Relaxed structures from a DFT study of these cases:
- atomic O on the Si-terminated NiSi2(111) surface; 2.0 O atoms/nm²
- subsurface interstitial O under the Si-terminated NiSi2(111) surface; 2.0 O atoms/nm²
- inward diffusion of O at the Si-terminated NiSi2(111) surface; 2.0 O atoms/nm²
- outward diffusion of O at the Si-terminated NiSi2(111) surface; 2.0 O atoms/nm²
- the transition state for diffusion of O into the Si-terminated NiSi2(111) surface; 2.0 O atoms/nm²

They can include metastable forms, forms that only their symmetry keeps from distorting, and reference structures, such as a clean host or a free molecule. Many lattices were held, and may come from another functional. Learned potentials proposed many of the starting structures, and made any amorphous part.

A slab (16 Ni, 1 O and 32 Si atoms), relaxed in rev-vdW-DF2 with the first 16 atoms held:
49
Lattice="7.6835 0 0 -3.8417 6.6541 0 0 0 24.5" pbc="T T F"
Si 0 2.218 5.5
Si 3.842 2.218 5.5
Si -1.921 5.545 5.5
Si 1.921 5.545 5.5
Ni 1.921 1.109 6.284
Ni 5.763 1.109 6.284
Ni 0 4.436 6.284
Ni 3.842 4.436 6.284
Si 0 0 7.068
Si 3.842 0 7.068
Si -1.921 3.327 7.068
Si 1.921 3.327 7.068
Si 1.921 1.109 8.637
Si 5.763 1.109 8.637
Si 0 4.436 8.637
Si 3.842 4.436 8.637
Ni 0 0 9.429
Ni -1.917 3.331 9.415
Ni 1.923 3.325 9.419
Ni -0.002 6.649 9.415
Si 0 2.221 10.229
Si 3.848 2.214 10.212
Si -1.918 5.544 10.238
Si 1.918 5.543 10.229
Si -1.917 3.328 11.78
Si 1.919 3.328 11.787
Si -3.837 6.651 11.792
Si 0.001 6.65 11.78
Ni 3.849 2.214 12.543
Ni -0.003 2.222 12.581
Ni -1.909 5.538 12.598
Ni 1.916 5.546 12.58
Si 1.927 1.113 13.36
Si 5.768 1.106 13.372
Si 0.002 4.435 13.422
Si 3.841 4.428 13.359
Si 3.916 2.175 14.909
Si 0.009 2.221 14.958
Si 1.923 5.535 14.958
Si -1.943 5.558 14.984
Ni 1.948 1.15 15.663
Ni 5.813 1.08 15.691
Ni 3.821 4.392 15.663
Ni -0.051 4.466 15.724
Si 3.846 0.06 16.447
Si 5.713 3.293 16.447
Si 1.973 3.298 16.537
Si -3.81 6.636 16.47
O 0.885 3.922 17.544

A slab (16 Ni, 1 O and 32 Si atoms), relaxed in rev-vdW-DF2 with the first 16 atoms held:
49
Lattice="7.6835 0 0 -3.8417 6.6541 0 0 0 24.5" pbc="T T F"
Si 0 2.218 5.5
Si 3.842 2.218 5.5
Si -1.921 5.545 5.5
Si 1.921 5.545 5.5
Ni 1.921 1.109 6.284
Ni 5.763 1.109 6.284
Ni 0 4.436 6.284
Ni 3.842 4.436 6.284
Si 0 0 7.068
Si 3.842 0 7.068
Si -1.921 3.327 7.068
Si 1.921 3.327 7.068
Si 1.921 1.109 8.637
Si 5.763 1.109 8.637
Si 0 4.436 8.637
Si 3.842 4.436 8.637
Ni 3.842 0 9.423
Ni 1.923 3.328 9.417
Ni 5.76 3.328 9.417
Ni 3.842 6.651 9.417
Si 0 2.218 10.217
Si 3.842 2.219 10.225
Si -1.921 5.545 10.225
Si 1.922 5.545 10.225
Si 3.842 0 11.794
Si 1.927 3.33 11.786
Si 5.758 3.33 11.786
Si 3.842 6.648 11.786
Ni 0.001 2.218 12.549
Ni 3.842 2.216 12.574
Ni -1.919 5.546 12.574
Ni 1.92 5.546 12.574
Si 1.922 1.108 13.361
Si 5.763 1.109 13.361
Si 0.001 4.437 13.361
Si 3.842 4.436 13.38
Si 0.002 2.218 14.937
Si 3.843 2.217 14.989
Si -1.92 5.544 14.989
Si 1.923 5.545 14.989
Ni 1.911 1.115 15.644
Ni 5.776 1.115 15.643
Ni 0.002 4.423 15.644
Ni 3.843 4.435 15.677
Si 0.002 0.006 16.447
Si -1.914 3.324 16.446
Si 1.917 3.323 16.447
Si 3.844 0 16.582
O 3.846 0.006 18.141

A slab (16 Ni, 1 O and 32 Si atoms), relaxed in rev-vdW-DF2 with the first 16 atoms held:
49
Lattice="7.6835 0 0 -3.8417 6.6541 0 0 0 24.5" pbc="T T F"
Si 0 2.218 5.5
Si 3.842 2.218 5.5
Si -1.921 5.545 5.5
Si 1.921 5.545 5.5
Ni 1.921 1.109 6.284
Ni 5.763 1.109 6.284
Ni 0 4.436 6.284
Ni 3.842 4.436 6.284
Si 0 0 7.068
Si 3.842 0 7.068
Si -1.921 3.327 7.068
Si 1.921 3.327 7.068
Si 1.921 1.109 8.637
Si 5.763 1.109 8.637
Si 0 4.436 8.637
Si 3.842 4.436 8.637
Ni -1.907 3.321 9.433
Ni 1.89 3.346 9.385
Ni -3.833 6.649 9.442
Ni 0.012 6.645 9.434
Si 3.808 2.237 10.14
Si -1.899 5.532 10.249
Si 0.012 2.207 10.257
Si 1.936 5.542 10.258
Si 1.863 3.362 11.742
Si -1.896 3.307 11.793
Si -3.751 6.6 11.811
Si 0.024 6.64 11.796
Ni 3.733 2.279 12.403
Ni -1.837 5.488 12.639
Ni 0.048 2.164 12.658
Ni 1.984 5.536 12.661
Si 5.752 1.119 13.061
Si 1.975 1.041 13.402
Si 3.919 4.423 13.403
Si 0.093 4.379 13.451
O 5.144 1.502 14.596
Si 3.677 2.318 14.787
Si -1.692 5.412 15.046
Si 0.254 2.061 15.107
Si 2.18 5.413 15.108
Ni 2.195 0.956 15.776
Ni 0.215 4.311 15.788
Ni 4.106 4.286 15.781
Ni 6.152 0.89 16.126
Si -1.656 3.235 16.573
Si 2.114 3.217 16.566
Si -3.516 6.472 16.62
Si 0.22 6.473 16.566

A slab (16 Ni, 1 O and 32 Si atoms), relaxed in rev-vdW-DF2 with the first 16 atoms held:
49
Lattice="7.6835 0 0 -3.8417 6.6541 0 0 0 24.5" pbc="T T F"
Si 0 2.218 5.5
Si 3.842 2.218 5.5
Si -1.921 5.545 5.5
Si 1.921 5.545 5.5
Ni 1.921 1.109 6.284
Ni 5.763 1.109 6.284
Ni 0 4.436 6.284
Ni 3.842 4.436 6.284
Si 0 0 7.068
Si 3.842 0 7.068
Si -1.921 3.327 7.068
Si 1.921 3.327 7.068
Si 1.921 1.109 8.637
Si 5.763 1.109 8.637
Si 0 4.436 8.637
Si 3.842 4.436 8.637
Ni -1.92 3.329 9.423
Ni 1.887 3.339 9.38
Ni -3.82 6.648 9.438
Ni 3.85 0.019 9.481
Si -0.026 2.206 10.239
Si 3.806 2.274 10.241
Si -1.913 5.53 10.254
Si 1.997 5.498 10.261
Si 1.855 3.217 11.702
Si 0.16 6.296 11.726
Si -1.911 3.429 11.825
Si -3.744 6.615 11.797
O 4.706 0.87 12.632
Ni -0.054 2.221 12.597
Ni 3.745 2.541 12.628
Ni 2.189 5.257 12.635
Ni -1.782 5.666 12.655
Si 1.949 1.229 13.394
Si 0.117 4.412 13.403
Si 6.136 0.831 13.516
Si 4.104 4.507 13.575
Si 0.121 2.286 15.016
Si 3.924 2.368 15.045
Si 2.045 5.542 15.039
Si -1.814 5.633 15.054
Ni 2.031 1.197 15.738
Ni 5.859 1.187 15.702
Ni 0.096 4.494 15.705
Ni 3.952 4.555 15.887
Si 3.952 0.073 16.415
Si 0.116 0.115 16.514
Si -1.809 3.392 16.476
Si 2.029 3.395 16.527

A slab (16 Ni, 1 O and 32 Si atoms), relaxed in rev-vdW-DF2 with the first 16 atoms held:
49
Lattice="7.6835 0 0 -3.8417 6.6541 0 0 0 24.5" pbc="T T F"
Si 0 2.218 5.5
Si 3.842 2.218 5.5
Si -1.921 5.545 5.5
Si 1.921 5.545 5.5
Ni 1.921 1.109 6.284
Ni 5.763 1.109 6.284
Ni 0 4.436 6.284
Ni 3.842 4.436 6.284
Si 0 0 7.068
Si 3.842 0 7.068
Si -1.921 3.327 7.068
Si 1.921 3.327 7.068
Si 1.921 1.109 8.637
Si 5.763 1.109 8.637
Si 0 4.436 8.637
Si 3.842 4.436 8.637
Ni 3.923 0.047 9.312
Ni 1.895 3.313 9.458
Ni 5.729 3.313 9.5
Ni 3.814 6.632 9.499
Si -1.904 5.554 9.897
Si -0.055 2.186 10.325
Si 3.774 2.212 10.296
Si 1.882 5.49 10.296
O -1.319 5.89 11.443
Si 3.971 0.074 11.68
Si 1.733 3.217 11.86
Si 5.536 3.189 11.943
Si 3.611 6.523 11.943
Ni 3.59 2.041 12.729
Ni -0.181 2.111 12.721
Ni 1.644 5.414 12.729
Ni -2.308 5.319 12.966
Si 5.591 1.007 13.492
Si 1.693 0.958 13.607
Si 3.52 4.248 13.558
Si -0.242 4.311 13.607
Si -0.145 2.132 15.108
Si 3.653 2.109 15.123
Si 1.734 5.432 15.122
Si -2.099 5.44 15.226
Ni 5.596 1.01 15.783
Ni 1.745 1.022 15.933
Ni -0.161 4.324 15.932
Ni 3.645 4.32 15.891
Si 1.742 3.221 16.632
Si 5.571 3.204 16.581
Si 3.641 6.546 16.582
Si -0.165 6.557 16.594

A slab (16 Ni, 1 O and 32 Si atoms), relaxed in rev-vdW-DF2 with the first 16 atoms held:
49
Lattice="7.6835 0 0 -3.8417 6.6541 0 0 0 24.5" pbc="T T F"
Si 0 2.218 5.5
Si 3.842 2.218 5.5
Si -1.921 5.545 5.5
Si 1.921 5.545 5.5
Ni 1.921 1.109 6.284
Ni 5.763 1.109 6.284
Ni 0 4.436 6.284
Ni 3.842 4.436 6.284
Si 0 0 7.068
Si 3.842 0 7.068
Si -1.921 3.327 7.068
Si 1.921 3.327 7.068
Si 1.921 1.109 8.637
Si 5.763 1.109 8.637
Si 0 4.436 8.637
Si 3.842 4.436 8.637
Ni -1.915 3.327 9.411
Ni 1.91 3.333 9.421
Ni -0.007 6.649 9.4
Ni -3.834 6.651 9.435
Si 3.837 2.216 10.196
Si -1.916 5.545 10.242
Si 1.917 5.556 10.224
Si -0.004 2.211 10.251
Si 0.01 0.007 11.831
Si 3.84 0.032 11.778
Si -1.923 3.335 11.782
Si 1.91 3.325 11.798
Ni 3.84 2.24 12.482
Ni 1.913 5.573 12.544
Ni -0.018 2.211 12.597
Ni -1.892 5.565 12.583
Si 3.836 4.408 13.336
Si 5.677 1.172 13.437
Si 0.02 4.423 13.359
Si 1.972 1.16 13.451
Si -1.918 5.472 14.931
Si 1.878 5.619 14.859
Si -0.076 2.158 14.988
Ni 3.792 4.529 15.617
Ni 1.787 0.922 15.723
Ni 0.055 4.352 15.687
Ni 5.611 1.123 15.77
Si 3.631 2.274 15.785
Si -0.044 6.49 16.438
Si -1.908 3.384 16.485
Si 3.658 6.649 16.462
Si 1.949 3.925 16.893
O 2.492 2.329 17.188

A slab (16 Ni, 1 O and 32 Si atoms), relaxed in rev-vdW-DF2 with the first 16 atoms held:
49
Lattice="7.6835 0 0 -3.8417 6.6541 0 0 0 24.5" pbc="T T F"
Si 0 2.218 5.5
Si 3.842 2.218 5.5
Si -1.921 5.545 5.5
Si 1.921 5.545 5.5
Ni 1.921 1.109 6.284
Ni 5.763 1.109 6.284
Ni 0 4.436 6.284
Ni 3.842 4.436 6.284
Si 0 0 7.068
Si 3.842 0 7.068
Si -1.921 3.327 7.068
Si 1.921 3.327 7.068
Si 1.921 1.109 8.637
Si 5.763 1.109 8.637
Si 0 4.436 8.637
Si 3.842 4.436 8.637
Ni 3.842 0.01 9.442
Ni -1.923 3.342 9.434
Ni 1.923 3.342 9.432
Ni 3.843 6.618 9.385
Si 0.001 2.18 10.14
Si 3.842 2.243 10.248
Si -1.916 5.559 10.257
Si 1.918 5.561 10.258
Si 3.845 6.586 11.742
Si 3.838 0.105 11.811
Si -1.92 3.351 11.796
Si 1.917 3.361 11.794
Ni 0.003 2.092 12.403
Ni 3.835 2.317 12.64
Ni -1.899 5.597 12.663
Ni 1.899 5.62 12.657
Si 0.008 4.422 13.059
Si 1.95 1.178 13.402
Si 5.734 1.192 13.402
Si 3.835 4.544 13.453
O 0.034 3.707 14.594
Si 0.015 2.029 14.788
Si 3.845 2.483 15.046
Si -1.903 5.836 15.111
Si 1.916 5.843 15.103
Ni 1.929 1.412 15.784
Ni 5.773 1.426 15.772
Ni 3.843 4.684 15.79
Ni 0.012 4.884 16.125
Si 0.002 0.222 16.565
Si 3.856 0.374 16.617
Si -1.961 3.61 16.563
Si 1.979 3.6 16.579

A slab (16 Ni, 1 O and 32 Si atoms), relaxed in rev-vdW-DF2 with the first 16 atoms held:
49
Lattice="7.6835 0 0 -3.8417 6.6541 0 0 0 24.5" pbc="T T F"
Si 0 2.218 5.5
Si 3.842 2.218 5.5
Si -1.921 5.545 5.5
Si 1.921 5.545 5.5
Ni 1.921 1.109 6.284
Ni 5.763 1.109 6.284
Ni 0 4.436 6.284
Ni 3.842 4.436 6.284
Si 0 0 7.068
Si 3.842 0 7.068
Si -1.921 3.327 7.068
Si 1.921 3.327 7.068
Si 1.921 1.109 8.637
Si 5.763 1.109 8.637
Si 0 4.436 8.637
Si 3.842 4.436 8.637
Ni -1.922 3.335 9.4
Ni 1.931 3.334 9.421
Ni -0.006 6.649 9.435
Ni 3.839 6.648 9.411
Si 0.001 2.223 10.195
Si 3.854 2.216 10.224
Si -1.923 5.541 10.242
Si 1.917 5.553 10.251
Si -1.891 3.314 11.778
Si 1.926 3.34 11.798
Si 0.002 6.643 11.831
Si -3.832 6.653 11.782
Ni 0.021 2.21 12.48
Ni 3.871 2.213 12.544
Ni -1.917 5.512 12.583
Ni 1.925 5.566 12.597
Si 1.903 1.131 13.339
Si 5.861 1.153 13.436
Si 3.822 4.429 13.36
Si 0.021 4.369 13.453
Si 3.929 2.225 14.861
Si -1.98 5.584 14.93
Si 1.912 5.646 14.989
Ni 2.033 1.109 15.618
Ni 3.747 4.436 15.687
Ni -0.089 4.65 15.726
Ni 5.857 1.242 15.769
Si 0.164 2.377 15.786
Si 5.649 3.454 16.435
Si 3.938 0.168 16.463
Si -3.793 6.62 16.487
Si 2.438 3.004 16.904
O 0.783 3.34 17.183

A slab (16 Ni, 1 O and 32 Si atoms), relaxed in rev-vdW-DF2 with the first 16 atoms held:
49
Lattice="7.6835 0 0 -3.8417 6.6541 0 0 0 24.5" pbc="T T F"
Si 0 2.218 5.5
Si 3.842 2.218 5.5
Si -1.921 5.545 5.5
Si 1.921 5.545 5.5
Ni 1.921 1.109 6.284
Ni 5.763 1.109 6.284
Ni 0 4.436 6.284
Ni 3.842 4.436 6.284
Si 0 0 7.068
Si 3.842 0 7.068
Si -1.921 3.327 7.068
Si 1.921 3.327 7.068
Si 1.921 1.109 8.637
Si 5.763 1.109 8.637
Si 0 4.436 8.637
Si 3.842 4.436 8.637
Ni 3.86 0.008 9.395
Ni 7.664 0.012 9.441
Ni 1.935 3.319 9.446
Ni 5.766 3.309 9.398
Si -1.918 5.544 10.159
Si 0.002 2.235 10.267
Si 3.869 2.201 10.26
Si 1.908 5.534 10.265
Si 7.589 0.055 11.819
Si 1.952 3.305 11.803
Si -1.93 3.351 11.757
Si -0.026 6.64 11.751
Ni -2.069 5.627 12.388
Ni 3.86 2.194 12.6
Ni -0.021 2.286 12.644
Ni 1.857 5.522 12.642
Si 1.907 1.123 13.371
Si 5.775 1.097 13.408
Si 3.824 4.427 13.369
Si 0.326 4.248 13.731
O -1.112 5.087 13.955
Si 3.985 2.127 14.989
Si 0.155 2.153 15.118
Si 2.054 5.435 15.119
Si -1.676 5.4 15.539
Ni 2.09 1.012 15.716
Ni 5.908 1.02 15.72
Ni 4.011 4.327 15.712
Ni 0.264 4.28 16.183
Si -3.707 6.57 16.457
Si -1.794 3.165 16.625
Si 2.196 3.165 16.594
Si 0.199 6.621 16.628
